Relaxed point defects in KCB4N3 (P-6m2)

Each is one defect in a periodic cell, named by the atoms that it adds and removes. Nearby atoms may have rearranged, and its site needn't be the most stable one. Unless it was free, the lattice is the bulk crystal's, which may come from another functional.

One N vacancy (B32C8K8N23, net moment 1 μB), relaxed in r2SCAN:
71
Lattice="5.1183 8.8652 0 5.1183 -8.8652 0 0 0 -10.6706" pbc="T T T"
K 5.094 -8.749 -7.99
K 7.565 -4.47 -7.99
K 5.074 0.026 -7.974
K 7.496 4.537 -7.988
B 5.04 -7.34 -5.335
C 5.04 -5.865 -5.335
B 3.761 -5.126 -5.335
B 6.317 -5.127 -5.335
N 3.755 -3.651 -5.335
N 6.323 -3.652 -5.335
B 2.481 -2.906 -5.335
B 5.04 -2.91 -5.335
B 7.599 -2.908 -5.335
C 2.481 -1.432 -5.335
N 5.04 -1.427 -5.335
C 7.599 -1.432 -5.335
B 1.203 -0.695 -5.335
B 3.759 -0.694 -5.335
B 6.322 -0.695 -5.335
B 8.876 -0.694 -5.335
N 1.197 0.782 -5.335
N 3.766 0.781 -5.335
N 6.315 0.782 -5.335
N 8.883 0.782 -5.335
B 2.482 1.522 -5.335
B 5.04 1.524 -5.335
B 7.599 1.523 -5.335
N 2.481 3.006 -5.335
C 5.04 3 -5.335
N 7.598 3.006 -5.335
B 3.762 3.738 -5.335
B 6.317 3.737 -5.335
N 3.755 5.214 -5.335
N 6.323 5.215 -5.335
B 5.038 5.957 -5.335
N 5.04 7.439 -5.335
K 5.094 -8.749 -2.681
K 7.565 -4.47 -2.681
K 5.074 0.026 -2.696
K 7.496 4.537 -2.683
B 4.762 -7.183 0
C 4.765 -5.706 0
B 3.486 -4.968 0
B 6.043 -4.965 0
N 3.488 -3.482 0
N 6.057 -3.492 0
B 7.339 -2.761 0
B 2.225 -2.723 0
B 4.773 -2.741 0
C 7.348 -1.287 0
C 2.245 -1.214 0
N 4.784 -1.243 0
B 6.077 -0.554 0
B 0.936 -0.538 0
B 3.533 -0.457 0
B 8.62 -0.543 0
N 0.935 0.932 0
N 6.027 0.911 0
N 8.611 0.933 0
B 4.721 1.602 0
B 2.179 1.697 0
B 7.32 1.67 0
C 4.734 3.095 0
N 2.219 3.157 0
N 7.319 3.153 0
B 3.493 3.891 0
B 6.029 3.867 0
N 3.496 5.36 0
N 6.06 5.366 0
B 4.777 6.107 0
N 4.784 7.59 0
